Computed properties of TlInAl2Po4 (P4/mcc)

This crystal was modelled from TlAlPo2 (I4/mcm; itself a constructed crystal) by replacing 50% of the Tl by In in an ordered pattern, then rearranging the In and Tl atoms into a pattern of space group P4/mcc.

Method
Structure relaxed by HSE06 in the program VASP. Also run on that structure: rSCAN (VASP) and the hybrid r2SCANh (VASP). Relaxed separately: the machine-learned potential PET-MAD-S 1.6.

Computing times, on virtual CPUs of a shared Intel Xeon server
Method | k-points | One run
HSE06 (VASP) | 3×2×2 | 21 min on 16 CPUs
r2SCAN (VASP) | 4×3×3 | 3.5 min on 8 CPUs
rSCAN (VASP) | 4×3×3 | 12 min on 2 CPUs
r2SCANh (VASP) | 2×2×2 | 9.3 min on 16 CPUs
PET-MAD-S 1.6 | n/a | under 1 s on 1 CPU
One run is the wall time to compute the 16-atom cell from scratch, at fixed geometry with those k-points, plus any analysis of its bands, orbitals and charges, which differs between methods. Semilocal runs correct the energies, forces and stresses of HSE06 (VASP) for a coarse k-mesh, and a single run's time leaves them out.

Spin-orbit coupling is left out of the properties listed below, though the crystal holds Tl. Spin-orbit coupling splits the 6p bands of Po by 2 eV or more, so the gaps, masses and densities of states of a method without it are rough. r2SCANh is a global hybrid on r2SCAN. The HSE06 k-mesh is coarse, which can put its gap about 0.05 eV off.

Properties
Band gap (eV): HSE06 gives 0.28, rSCAN gives 0.15, r2SCANh gives 0.50
Formation energy (eV/atom): HSE06 gives −0.353, PET-MAD-S 1.6 gives −0.311
Volume per atom (Å³): HSE06 gives 33.29, PET-MAD-S 1.6 gives 34.53

The HSE06 gap is so narrow that the bands may be crossed or inverted.

Stability
At 0 K, PET-MAD-S 1.6 finds it unstable, with imaginary vibration at the zone centre (down to 26i cm⁻¹).

Structure
data_TlInAl2Po4
_symmetry_space_group_name_H-M 'P4/mcc'
_symmetry_Int_Tables_number 124
_cell_length_a 8.757
_cell_length_b 8.757
_cell_length_c 6.945
_cell_angle_alpha 90
_cell_angle_beta 90
_cell_angle_gamma 90
loop_
_atom_site_label
_atom_site_fract_x
_atom_site_fract_y
_atom_site_fract_z
Al1 0 0.5 0.25
In1 0 0 0.25
Tl1 0.5 0.5 0.25
Po1 0.3272 0.1697 0

Al has 4 Po at 2.74 Å.